Relaxed structures from a DFT study of interstitial O in amorphous In-Ga-Zn oxide (In:Ga:Zn = 3:2:1)

They can include metastable forms and reference structures, such as a clean host or a free molecule. Learned potentials proposed many of the starting structures, and made any amorphous part.

A periodic cell (Ga24In36O103Zn12), relaxed in r2SCAN:
175
Lattice="13.0718 0 0 0 13.0718 0 0 0 13.0718" pbc="T T T"
O 3.585 2.816 0.221
O 9.002 1.539 0.312
O 2.249 10.538 0.321
In 2.201 12.639 0.258
In 12.604 2.649 0.395
O 10.991 3.884 0.45
O 9.456 6.641 0.379
Ga 11.062 5.714 0.525
Ga 5.889 8.967 0.485
O 4.429 13.058 0.462
Zn 9.693 8.54 0.607
O 7.782 9.186 0.666
Zn 9.151 3.422 0.77
O 6.517 6.057 0.862
Ga 4.806 1.708 0.987
O 11.73 0.906 1.25
Ga 2.307 3.746 1.219
Ga 1.078 9.397 1.177
O 2.995 5.53 1.287
O 7.367 12.287 1.385
Ga 5.559 11.927 1.505
O 0.996 7.628 1.712
O 12.673 10.553 1.661
O 1.914 0.168 2.229
O 0.585 3.235 2.16
O 11.574 6 2.26
O 5.633 8.719 2.299
O 8.6 4.005 2.535
O 9.814 9.023 2.549
O 4.298 11.105 2.522
In 7.15 5.474 2.749
O 5.354 1.662 2.767
O 3.011 3.377 2.967
In 7.64 9.076 3.03
O 1.968 9.755 3
O 5.652 0.273 3.133
Ga 11.431 0.654 3.055
Ga 3.993 9.286 3.145
O 10.292 12.299 3.076
Zn 8.292 12.689 3.074
In 11.236 10.382 3.229
In 1.173 11.657 3.358
In 12.57 4.59 3.465
In 3.377 5.585 3.465
O 8.296 7.001 3.475
In 1.479 1.854 3.634
O 11.063 2.431 3.606
In 10.485 7.172 3.677
O 3.303 7.619 3.663
Ga 9.279 2.898 3.803
O 5.449 4.903 3.752
In 1.132 7.883 3.837
O 8.224 1.394 3.928
O 7.58 11.057 3.885
O 12.991 0.477 4.068
O 1.24 5.746 4.122
O 12.136 8.512 4.106
In 4.312 12.137 4.348
In 4.459 2.782 4.416
O 12.633 11.124 4.636
O 3.147 1.186 4.787
O 11.249 5.468 4.845
O 4.412 9.991 4.842
O 0.305 3.236 5.062
O 7.283 8.848 5.175
O 2.34 11.664 5.22
O 3.502 4.54 5.462
Zn 8.028 7.157 5.618
Ga 7.869 10.598 5.644
O 9.493 3.145 5.661
In 11.537 2.434 5.837
O 9.895 7.542 5.844
In 7.57 1.661 5.867
Zn 12.6 9.555 5.883
Zn 2.756 9.814 5.916
Ga 12.698 12.582 5.921
O 5.8 2.873 5.993
In 1.468 4.782 6.032
In 5.517 5.168 6.013
O 1.302 8.578 6.014
O 11.057 0.405 6.133
O 7.551 5.403 6.087
Zn 5.537 9.038 6.064
O 9.612 10.457 6.209
O 5.059 7.186 6.29
O 4.921 12.74 6.273
Ga 11.341 6.418 6.442
O 7.853 12.661 6.363
In 2.823 0.091 6.673
O 0.806 0.709 6.751
O 13.025 5.742 7.108
O 11.92 8.198 7.206
O 12.495 11.169 7.165
In 8.793 4.352 7.323
O 6.688 10.43 7.274
In 9.849 12.228 7.283
Ga 6.268 12.23 7.358
O 3.895 9.267 7.497
In 9.966 8.865 7.636
O 8.075 2.424 7.747
O 10.415 5.543 7.841
O 11.946 2.701 7.934
O 2.018 3.965 7.874
Ga 4.186 7.328 7.885
In 0.708 7.679 7.958
O 4.89 5.283 8.139
O 3.14 1.503 8.194
In 0.929 2.181 8.266
In 4.029 3.359 8.267
O 8.109 8.102 8.321
O 2.518 6.768 8.377
O 2.905 11.972 8.506
O 6.574 0.032 8.92
O 10.346 10.635 8.879
O 9.391 0.219 9.004
In 11.966 4.758 9.024
Ga 3.673 10.37 8.951
Ga 12.18 11.112 8.966
Ga 7.031 1.801 9.101
O 8.096 4.983 9.322
In 6.735 9.301 9.299
O 5.742 3.051 9.42
In 10.852 1.544 9.542
O 5.227 7.682 9.451
O 12.226 12.886 9.543
O 0.064 6.538 9.705
Zn 8.911 6.841 9.657
Ga 3.01 0.305 9.78
In 1.915 5.356 9.844
In 6.153 5.741 9.803
O 10.443 7.947 9.821
O 13.011 9.757 9.871
O 5.266 10.705 9.852
O 10.464 3.557 10.014
Zn 8.098 12.249 9.964
O 1.357 1.2 10.104
O 0.419 3.721 10.066
O 2.732 9.291 10.078
O 3.046 3.561 10.426
Ga 8.79 3.83 10.639
Zn 9.842 9.681 10.591
O 4.487 0.917 10.725
O 8.049 2.111 10.655
O 8.048 10.394 10.673
Zn 3.781 7.989 10.927
O 7.502 6.977 11.065
In 12.179 7.986 11.057
Ga 13.066 0.315 11.171
Ga 1.565 2.841 11.331
O 2.821 12.09 11.269
In 4.839 2.908 11.368
In 1.481 10.314 11.356
O 5.411 4.907 11.524
In 5.037 12.097 11.478
O 11.503 1.331 11.645
O 2.729 6.38 11.559
O 7.159 12.747 11.657
O 0.142 11.851 12.142
Ga 7.56 1.336 12.307
O 8.385 4.376 12.308
O 10.811 9.288 12.274
O 12.265 6.307 12.379
O 0.697 8.616 12.368
O 1.056 1.415 12.544
Ga 7.857 6.12 12.638
O 4.786 7.959 12.568
O 10.018 11.868 12.731
O 1.153 4.092 12.782
In 8.007 11.131 12.832
O 6.162 2.279 12.949
Ga 10.478 0.52 13.028
In 4.535 5.957 13.025
In 1.187 6.519 13.04
O 5.703 10.739 12.996
Zn 11.73 10.873 13.01

A periodic cell (Ga24In36O103Zn12), relaxed in HSE06:
175
Lattice="13.0718 0 0 0 13.0718 0 0 0 13.0718" pbc="T T T"
O 3.571 2.803 0.222
O 8.993 1.545 0.283
O 2.237 10.548 0.322
In 2.175 12.638 0.257
In 12.61 2.654 0.425
O 11.007 3.891 0.439
O 9.472 6.637 0.365
Ga 11.081 5.718 0.511
Ga 5.901 8.986 0.488
O 4.413 13.051 0.468
Zn 9.687 8.54 0.594
O 7.788 9.211 0.66
Zn 9.168 3.42 0.769
O 6.538 6.021 0.868
Ga 4.793 1.697 0.981
O 11.706 0.925 1.246
Ga 2.318 3.759 1.22
Ga 1.074 9.407 1.18
O 3.035 5.525 1.295
O 7.358 12.263 1.404
Ga 5.55 11.928 1.505
O 12.662 10.538 1.649
O 1.018 7.636 1.708
O 1.882 0.152 2.222
O 0.585 3.241 2.174
O 11.589 5.999 2.247
O 5.655 8.731 2.299
O 8.597 3.982 2.544
O 4.315 11.095 2.541
O 9.825 9.014 2.551
O 5.317 1.637 2.763
In 7.162 5.458 2.756
O 3.006 3.378 2.967
In 7.654 9.064 3.034
O 1.966 9.759 3.002
O 5.608 0.278 3.119
Ga 11.441 0.634 3.052
Ga 4.007 9.28 3.149
O 10.315 12.275 3.076
Zn 8.312 12.658 3.085
In 11.257 10.367 3.217
In 1.189 11.653 3.38
In 12.59 4.614 3.464
In 3.395 5.588 3.467
O 8.311 6.988 3.463
In 1.47 1.847 3.626
O 11.051 2.39 3.625
O 3.307 7.617 3.636
In 10.502 7.177 3.659
Ga 9.28 2.874 3.809
O 5.455 4.935 3.755
In 1.148 7.88 3.825
O 8.228 1.375 3.936
O 7.614 11.023 3.902
O 12.995 0.472 4.071
O 1.255 5.745 4.121
O 12.152 8.509 4.092
In 4.443 2.776 4.408
In 4.32 12.117 4.356
O 12.641 11.119 4.633
O 3.125 1.202 4.788
O 11.255 5.492 4.813
O 4.413 9.977 4.848
O 0.282 3.232 5.049
O 7.274 8.819 5.173
O 2.362 11.666 5.225
O 3.504 4.535 5.451
Zn 8.054 7.134 5.595
O 9.503 3.135 5.666
Ga 7.867 10.554 5.656
In 11.534 2.404 5.833
O 9.906 7.547 5.847
In 7.561 1.664 5.855
O 5.827 2.879 5.916
Zn 12.623 9.541 5.879
Zn 2.763 9.81 5.933
Ga 12.713 12.559 5.938
In 1.472 4.738 6.008
In 5.511 5.152 6.021
O 1.319 8.551 5.995
O 7.537 5.407 6.117
Zn 5.528 9 6.058
O 11.079 0.379 6.173
O 9.596 10.455 6.244
O 5.028 7.161 6.307
O 4.922 12.749 6.256
Ga 11.335 6.407 6.425
O 7.849 12.68 6.365
In 2.838 0.106 6.672
O 0.823 0.697 6.748
O 13.031 5.72 7.062
O 11.932 8.18 7.2
O 12.586 11.139 7.172
In 8.783 4.346 7.322
O 6.675 10.44 7.257
Ga 6.269 12.241 7.34
In 9.815 12.236 7.283
O 3.886 9.26 7.521
In 9.99 8.863 7.648
O 8.03 2.441 7.732
O 10.433 5.497 7.807
O 11.963 2.68 7.928
O 1.985 3.949 7.861
Ga 4.186 7.32 7.911
In 0.716 7.597 7.887
O 3.14 1.515 8.196
O 4.894 5.274 8.152
In 0.93 2.16 8.256
In 3.969 3.394 8.34
O 8.123 8.152 8.346
O 2.522 6.765 8.423
O 2.935 11.99 8.507
O 6.566 0.046 8.899
O 10.374 10.648 8.856
O 9.394 0.221 9.003
In 11.963 4.735 9.003
Ga 3.675 10.379 8.964
Ga 12.199 11.124 8.956
Ga 6.994 1.819 9.089
O 8.094 4.994 9.32
In 6.733 9.33 9.296
O 5.702 3.05 9.434
In 10.86 1.53 9.53
O 5.244 7.682 9.458
O 12.243 12.899 9.532
O 0.038 6.541 9.669
Zn 8.888 6.878 9.68
Ga 3.007 0.317 9.783
In 6.151 5.736 9.816
O 10.444 7.96 9.815
In 1.876 5.389 9.894
O 12.988 9.809 9.939
O 5.271 10.717 9.859
O 10.453 3.536 9.975
Zn 8.074 12.28 9.969
O 1.355 1.223 10.106
O 0.412 3.757 10.08
O 2.753 9.326 10.121
O 3.025 3.588 10.441
O 8.016 2.124 10.637
Ga 8.79 3.824 10.619
Zn 9.852 9.71 10.575
O 4.477 0.923 10.737
O 8.052 10.416 10.666
Zn 3.792 8 10.944
In 12.182 8.005 11.041
O 7.495 6.949 11.084
Ga 13.062 0.329 11.17
Ga 1.54 2.862 11.337
O 2.81 12.108 11.277
In 4.816 2.914 11.382
In 1.473 10.326 11.371
O 5.376 4.913 11.523
In 5.019 12.103 11.486
O 11.486 1.318 11.625
O 2.712 6.403 11.578
O 7.142 12.759 11.669
O 0.151 11.882 12.16
Ga 7.545 1.357 12.29
O 8.408 4.365 12.294
O 10.806 9.294 12.262
O 12.277 6.331 12.37
O 0.687 8.628 12.372
O 1.03 1.44 12.539
Ga 7.873 6.096 12.647
O 4.809 7.957 12.584
O 10.009 11.877 12.74
O 1.153 4.104 12.802
In 8.002 11.152 12.833
O 6.142 2.277 12.944
Ga 10.47 0.53 13.014
In 4.56 5.969 13.043
In 1.183 6.548 13.042
O 5.697 10.749 12.993
Zn 11.729 10.877 12.994

A periodic cell (Ga24In36O103Zn12, charge -1, net moment 1 μB), relaxed in r2SCAN:
175
Lattice="13.0718 0 0 0 13.0718 0 0 0 13.0718" pbc="T T T"
O 3.593 2.811 0.181
O 8.986 1.539 0.281
O 9.441 6.656 0.33
O 2.233 10.619 0.343
In 2.259 12.729 0.266
In 12.588 2.634 0.408
O 10.974 3.887 0.438
Ga 5.895 8.937 0.433
O 4.463 0.063 0.475
Ga 11.044 5.72 0.507
Zn 9.677 8.542 0.649
O 7.762 9.212 0.669
Zn 9.149 3.41 0.822
O 6.527 6.059 0.817
Ga 4.909 1.81 0.991
O 11.706 0.88 1.243
Ga 2.305 3.73 1.172
O 2.958 5.544 1.22
Ga 1.05 9.456 1.16
Ga 5.452 11.835 1.379
O 7.241 12.24 1.522
O 12.598 10.505 1.569
O 0.985 7.687 1.688
O 1.9 0.283 2.224
O 0.521 3.288 2.154
O 11.505 6.057 2.24
O 5.598 8.833 2.25
O 5.643 2.218 2.584
O 8.582 3.949 2.59
O 9.752 9.124 2.583
O 4.312 11.244 2.633
In 7.148 5.437 2.714
O 2.953 3.424 2.927
O 1.994 9.802 2.98
Ga 11.396 0.661 3.062
In 7.585 9.108 3.059
Ga 3.946 9.3 3.115
O 10.251 12.287 3.109
In 11.311 10.431 3.216
Zn 8.247 12.696 3.168
In 12.517 4.652 3.444
In 3.329 5.584 3.426
O 8.26 7.017 3.43
In 1.447 11.767 3.451
O 11.021 2.429 3.565
O 3.275 7.625 3.588
In 1.392 1.97 3.665
O 5.43 4.99 3.725
In 10.456 7.246 3.681
In 1.119 7.917 3.818
Ga 9.254 2.883 3.925
O 7.237 11.178 4.044
O 12.95 0.544 4.088
O 8.325 1.327 4.138
O 1.181 5.8 4.082
O 12.122 8.588 4.085
O 5.606 0.747 4.286
In 4.452 2.678 4.28
In 4.941 11.861 4.537
O 12.804 11.162 4.592
O 11.297 5.627 4.818
O 4.505 9.824 4.833
O 2.889 1.531 5.016
O 0.245 3.332 5.061
O 7.35 8.866 5.17
O 2.641 11.66 5.191
O 3.433 4.693 5.398
Zn 8.024 7.115 5.582
O 9.719 3.37 5.654
Ga 7.843 10.633 5.734
In 7.043 1.36 5.78
In 11.573 2.418 5.822
O 9.863 7.564 5.844
In 5.457 5.199 5.922
Zn 12.615 9.575 5.86
Zn 2.803 9.798 5.906
Ga 12.677 12.591 5.894
In 1.444 4.855 6.021
O 7.506 5.373 6.046
O 1.304 8.61 6.01
O 11.037 0.408 6.097
O 5.475 2.955 6.147
Zn 5.618 8.975 6.142
O 9.617 10.487 6.172
O 5.055 7.189 6.293
Ga 11.318 6.437 6.468
O 7.767 12.512 6.524
O 4.978 12.627 6.541
In 2.853 0.111 6.604
O 0.792 0.627 6.793
O 12.355 11.16 7.112
In 8.748 4.267 7.249
O 12.997 5.747 7.156
O 11.904 8.207 7.182
In 9.847 12.258 7.269
O 6.707 10.272 7.354
O 7.927 2.311 7.479
O 3.886 9.249 7.493
In 9.951 8.891 7.598
Ga 6.238 12.028 7.7
O 2.092 3.97 7.821
O 11.984 2.677 7.923
In 4.15 3.276 7.937
O 10.349 5.559 7.858
Ga 4.169 7.287 7.883
O 4.837 5.309 8.123
In 0.664 7.79 8.061
O 3.126 1.483 8.181
In 0.986 2.195 8.223
O 8.139 8.056 8.307
O 2.481 6.838 8.402
O 2.827 11.949 8.494
Ga 3.668 10.383 8.909
O 10.318 10.605 8.909
Ga 12.171 11.059 8.935
O 9.435 0.244 9.003
Ga 7.076 1.813 9.013
In 11.976 4.769 8.982
O 6.665 0.024 9.085
O 5.736 3.025 9.316
O 8.088 4.877 9.257
O 5.23 7.665 9.447
In 6.763 9.198 9.367
In 10.928 1.546 9.508
Zn 8.993 6.717 9.502
O 12.226 12.825 9.519
Ga 2.97 0.293 9.742
In 6.159 5.684 9.732
O 0.075 6.519 9.729
O 0.031 9.647 9.692
O 5.335 10.813 9.661
In 1.954 5.298 9.761
O 10.461 7.898 9.824
O 10.506 3.556 10.001
O 0.421 3.703 10.007
Zn 8.232 12.238 10.035
O 1.325 1.186 10.086
O 2.841 9.349 10.146
O 2.999 3.536 10.435
O 4.474 0.903 10.646
O 8.1 2.116 10.565
Ga 8.837 3.827 10.63
Zn 9.784 9.578 10.589
O 8.025 10.368 10.713
Zn 3.767 7.915 10.892
O 7.553 6.921 10.963
Ga 13.062 0.273 11.144
In 12.184 7.957 11.06
Ga 1.531 2.822 11.311
In 4.798 2.899 11.253
In 1.514 10.337 11.346
O 2.839 12.113 11.28
In 5.09 12.135 11.367
O 5.431 4.889 11.47
O 2.729 6.345 11.526
O 11.502 1.301 11.623
O 7.207 12.741 11.713
O 0.07 11.758 12.02
Ga 7.581 1.392 12.217
O 8.411 4.353 12.3
O 0.717 8.643 12.327
O 10.778 9.245 12.265
O 12.29 6.313 12.407
O 1.028 1.364 12.534
O 4.805 7.918 12.531
Ga 7.858 6.102 12.573
O 9.983 11.869 12.744
O 6.153 2.3 12.781
O 1.114 4.038 12.766
O 5.652 10.722 12.913
In 7.999 11.164 12.905
Ga 10.468 0.523 13.009
In 4.538 5.903 12.979
In 1.216 6.543 13.032
Zn 11.686 10.841 12.953

A periodic cell (Ga24In36O103Zn12, charge -1, net moment 1 μB), relaxed in HSE06:
175
Lattice="13.0718 0 0 0 13.0718 0 0 0 13.0718" pbc="T T T"
O 3.578 2.807 0.183
O 8.976 1.551 0.257
O 9.455 6.66 0.324
O 2.231 10.608 0.348
In 2.2 12.708 0.266
In 12.586 2.649 0.432
O 10.99 3.907 0.437
Ga 5.903 8.959 0.439
O 4.427 0.057 0.499
Ga 11.067 5.739 0.487
Zn 9.675 8.554 0.627
O 7.767 9.245 0.665
Zn 9.168 3.412 0.825
O 6.549 6.023 0.818
Ga 4.882 1.798 0.985
O 11.682 0.906 1.248
Ga 2.316 3.748 1.174
O 3.008 5.54 1.224
Ga 1.05 9.442 1.153
Ga 5.444 11.845 1.383
O 7.231 12.246 1.521
O 12.591 10.472 1.565
O 1.014 7.673 1.681
O 1.845 0.242 2.225
O 0.512 3.29 2.168
O 11.527 6.068 2.222
O 5.617 8.839 2.254
O 5.594 2.206 2.597
O 8.578 3.936 2.601
O 9.759 9.116 2.586
O 4.327 11.233 2.644
In 7.164 5.435 2.716
O 2.937 3.423 2.93
O 2.001 9.792 2.984
Ga 11.394 0.645 3.064
In 7.598 9.105 3.063
Ga 3.959 9.297 3.123
O 10.262 12.267 3.113
In 11.323 10.418 3.208
Zn 8.251 12.684 3.173
In 12.536 4.678 3.438
In 3.356 5.587 3.418
O 8.276 7.013 3.423
In 1.448 11.74 3.472
In 1.366 1.948 3.646
O 11.001 2.392 3.588
O 3.286 7.621 3.579
O 5.45 5.024 3.728
In 10.472 7.255 3.658
In 1.137 7.903 3.799
Ga 9.25 2.872 3.941
O 7.258 11.155 4.04
O 12.931 0.544 4.112
O 8.305 1.328 4.146
O 1.199 5.792 4.081
O 12.139 8.582 4.075
O 5.584 0.751 4.249
In 4.408 2.668 4.294
In 4.915 11.874 4.535
O 12.797 11.159 4.594
O 11.282 5.634 4.784
O 4.504 9.835 4.839
O 2.854 1.515 5.002
O 0.223 3.32 5.038
O 7.351 8.853 5.166
O 2.632 11.655 5.206
O 3.448 4.679 5.376
Zn 8.049 7.103 5.563
O 9.729 3.353 5.67
Ga 7.837 10.614 5.732
In 7.004 1.364 5.756
In 11.574 2.389 5.82
O 9.877 7.574 5.847
In 5.465 5.196 5.916
Zn 12.64 9.561 5.861
Zn 2.813 9.79 5.924
Ga 12.685 12.569 5.925
In 1.462 4.778 5.982
O 1.323 8.57 5.979
O 5.449 2.951 6.133
O 7.508 5.371 6.054
Zn 5.614 8.958 6.125
O 11.052 0.385 6.156
O 9.6 10.495 6.203
O 5.053 7.176 6.304
Ga 11.299 6.416 6.443
O 7.746 12.522 6.5
O 4.966 12.644 6.519
In 2.846 0.113 6.611
O 0.797 0.624 6.806
O 13.009 5.707 7.084
O 12.459 11.126 7.136
In 8.742 4.256 7.246
O 11.923 8.181 7.179
O 6.681 10.287 7.34
In 9.789 12.276 7.271
O 7.877 2.32 7.458
O 3.876 9.237 7.516
In 9.978 8.895 7.606
Ga 6.229 12.046 7.663
O 2.094 3.95 7.804
O 10.373 5.518 7.828
O 12.008 2.667 7.92
In 4.148 3.28 7.935
Ga 4.195 7.279 7.901
In 0.694 7.61 7.902
O 4.872 5.297 8.121
O 3.129 1.486 8.182
In 0.997 2.186 8.233
O 8.153 8.106 8.328
O 2.514 6.803 8.417
O 2.856 11.958 8.503
Ga 3.66 10.377 8.929
O 10.322 10.631 8.877
Ga 12.164 11.092 8.943
O 9.428 0.257 9.006
Ga 7.052 1.812 9.001
In 11.976 4.744 8.966
O 6.657 0.021 9.058
O 8.091 4.886 9.249
O 5.705 3.006 9.32
In 6.759 9.231 9.356
In 10.934 1.538 9.499
Zn 8.971 6.757 9.53
O 5.25 7.666 9.456
O 12.225 12.852 9.539
In 6.163 5.681 9.744
O 0.071 6.519 9.669
O 5.322 10.798 9.695
Ga 2.969 0.298 9.75
In 1.95 5.307 9.791
O 10.469 7.917 9.808
O 13.026 9.774 9.871
O 10.493 3.538 9.967
O 0.425 3.73 10.014
Zn 8.204 12.255 10.038
O 1.329 1.202 10.097
O 2.828 9.368 10.175
O 2.985 3.552 10.454
O 8.064 2.127 10.555
Ga 8.833 3.819 10.61
Zn 9.802 9.609 10.574
O 4.471 0.894 10.659
O 8.03 10.38 10.705
Zn 3.772 7.939 10.912
O 7.553 6.89 10.978
In 12.207 7.991 11.02
Ga 13.058 0.306 11.159
Ga 1.52 2.85 11.33
In 4.781 2.895 11.253
O 2.825 12.123 11.294
In 1.49 10.355 11.364
In 5.061 12.128 11.383
O 5.407 4.885 11.463
O 2.724 6.362 11.534
O 11.488 1.312 11.618
O 7.185 12.75 11.717
O 0.117 11.844 12.117
Ga 7.562 1.404 12.21
O 8.436 4.345 12.287
O 0.723 8.64 12.336
O 10.782 9.264 12.253
O 12.296 6.343 12.374
O 1.012 1.415 12.54
O 4.839 7.915 12.538
Ga 7.879 6.082 12.582
O 6.127 2.292 12.783
O 1.112 4.073 12.791
O 9.977 11.885 12.754
O 5.642 10.734 12.921
Zn 11.696 10.856 12.941
In 7.997 11.191 12.907
Ga 10.462 0.539 13.002
In 4.564 5.912 12.982
In 1.212 6.556 13.018

A periodic cell (Ga24In36O103Zn12, charge -2), relaxed in r2SCAN:
175
Lattice="13.0718 0 0 0 13.0718 0 0 0 13.0718" pbc="T T T"
In 1.229 6.558 0.001
O 9.01 1.533 0.224
O 3.677 2.962 0.177
O 9.455 6.612 0.284
O 11.009 3.857 0.399
O 2.212 10.685 0.382
In 2.422 12.803 0.352
In 12.632 2.621 0.459
Ga 11.06 5.688 0.498
Ga 5.827 9.021 0.457
Zn 9.644 8.498 0.592
O 7.723 9.215 0.636
O 4.539 0.312 0.69
Zn 9.186 3.383 0.804
O 6.527 5.97 0.795
Ga 5.093 2.105 1.031
Ga 2.35 3.749 1.227
Ga 1.055 9.486 1.19
O 11.722 0.881 1.252
O 2.96 5.574 1.281
Ga 5.503 11.994 1.47
O 7.292 12.359 1.475
O 12.6 10.541 1.61
O 0.987 7.715 1.709
O 0.574 3.26 2.197
O 11.534 5.992 2.233
O 1.872 0.277 2.266
O 5.558 8.862 2.266
O 5.793 2.976 2.436
O 9.776 9.003 2.516
O 8.72 3.952 2.591
O 4.294 11.301 2.614
In 7.056 5.185 2.663
O 2.988 3.395 2.995
In 7.597 8.983 3.016
O 1.96 9.844 3
Ga 11.439 0.646 3.073
O 10.301 12.284 3.067
Zn 8.303 12.682 3.147
Ga 3.941 9.372 3.158
In 11.232 10.373 3.207
O 8.232 6.88 3.371
In 1.255 11.759 3.425
In 12.549 4.611 3.465
In 3.339 5.638 3.49
O 11.113 2.42 3.594
In 10.428 7.159 3.646
In 1.469 1.944 3.725
O 3.243 7.706 3.672
O 5.415 5.379 3.813
In 1.094 7.928 3.836
Ga 9.341 2.879 3.941
O 7.617 10.993 3.854
O 12.989 0.51 4.115
O 5.742 0.649 4.129
O 8.418 1.32 4.114
In 4.612 2.529 4.125
O 1.178 5.806 4.09
O 12.086 8.543 4.082
In 4.49 12.143 4.535
O 12.665 11.134 4.607
O 11.311 5.587 4.822
O 3.072 1.264 4.895
O 4.441 10.001 4.861
O 0.322 3.304 5.097
O 7.293 8.791 5.143
O 2.397 11.661 5.257
O 3.404 4.759 5.472
Zn 7.993 7.029 5.475
Ga 7.864 10.556 5.624
In 7.04 1.309 5.677
O 9.791 3.345 5.681
O 9.824 7.513 5.82
In 11.644 2.38 5.856
In 5.435 5.248 5.93
Zn 12.562 9.543 5.857
Zn 2.739 9.795 5.918
Ga 12.672 12.556 5.931
O 5.456 2.946 6.044
O 1.256 8.589 6.033
O 11.036 0.378 6.116
In 1.433 4.909 6.059
O 7.491 5.319 6.066
Zn 5.56 9.028 6.07
O 9.622 10.444 6.181
O 5.062 7.244 6.357
O 7.729 12.446 6.41
Ga 11.287 6.412 6.466
O 4.836 12.579 6.607
In 2.748 0.083 6.714
O 0.737 0.717 6.783
O 12.453 11.128 7.142
In 8.743 4.214 7.24
O 12.961 5.735 7.183
O 11.861 8.179 7.178
In 9.792 12.236 7.235
O 6.702 10.238 7.324
O 7.898 2.25 7.404
O 3.806 9.277 7.516
In 9.915 8.853 7.589
Ga 6.222 11.998 7.596
In 4.147 3.28 7.835
O 2.087 3.986 7.849
O 10.324 5.543 7.872
Ga 4.131 7.328 7.903
O 11.984 2.678 7.953
O 4.818 5.311 8.127
In 0.623 7.828 8.106
O 3.099 1.504 8.212
In 0.978 2.236 8.294
O 8.134 8.031 8.339
O 2.45 6.86 8.427
O 2.733 11.956 8.6
Ga 7.049 1.764 8.947
Ga 3.632 10.396 8.936
O 10.323 10.583 8.899
O 9.436 0.216 8.972
In 11.959 4.77 9.006
Ga 12.172 11.041 8.951
O 6.68 13.032 9.01
O 5.708 2.976 9.237
O 8.066 4.837 9.233
In 6.746 9.204 9.328
In 10.928 1.514 9.511
Zn 9.007 6.677 9.498
O 5.207 7.683 9.462
O 12.245 12.821 9.508
In 6.162 5.713 9.701
O 0.067 6.507 9.75
O 0.037 9.592 9.663
O 5.309 10.787 9.676
Ga 2.979 0.321 9.802
In 1.956 5.301 9.777
O 10.467 7.865 9.843
O 10.498 3.528 9.999
O 0.41 3.703 10.046
Zn 8.234 12.191 9.989
O 1.328 1.188 10.129
O 2.847 9.373 10.213
O 8.1 2.081 10.486
O 2.976 3.53 10.456
O 4.525 0.895 10.643
Ga 8.818 3.796 10.601
Zn 9.768 9.545 10.574
O 8.014 10.345 10.7
Zn 3.772 7.916 10.928
O 7.569 6.876 10.953
In 12.195 7.962 11.078
Ga 0.003 0.256 11.162
In 4.808 2.917 11.197
In 5.139 12.12 11.338
Ga 1.53 2.836 11.363
O 5.4 4.915 11.418
In 1.539 10.371 11.405
O 2.891 12.159 11.371
O 11.521 1.274 11.622
O 2.724 6.347 11.556
O 7.233 12.722 11.669
O 0 11.696 11.939
Ga 7.613 1.374 12.154
O 8.428 4.309 12.282
O 10.77 9.238 12.255
O 12.315 6.325 12.429
O 0.72 8.671 12.36
O 1.062 1.352 12.573
Ga 7.853 6.051 12.564
O 4.805 7.92 12.566
O 6.219 2.347 12.666
O 1.131 4.04 12.82
O 9.989 11.855 12.765
In 8 11.177 12.925
Ga 10.493 0.506 13.013
In 4.543 5.873 12.998
O 5.614 10.827 12.983
Zn 11.679 10.815 12.978
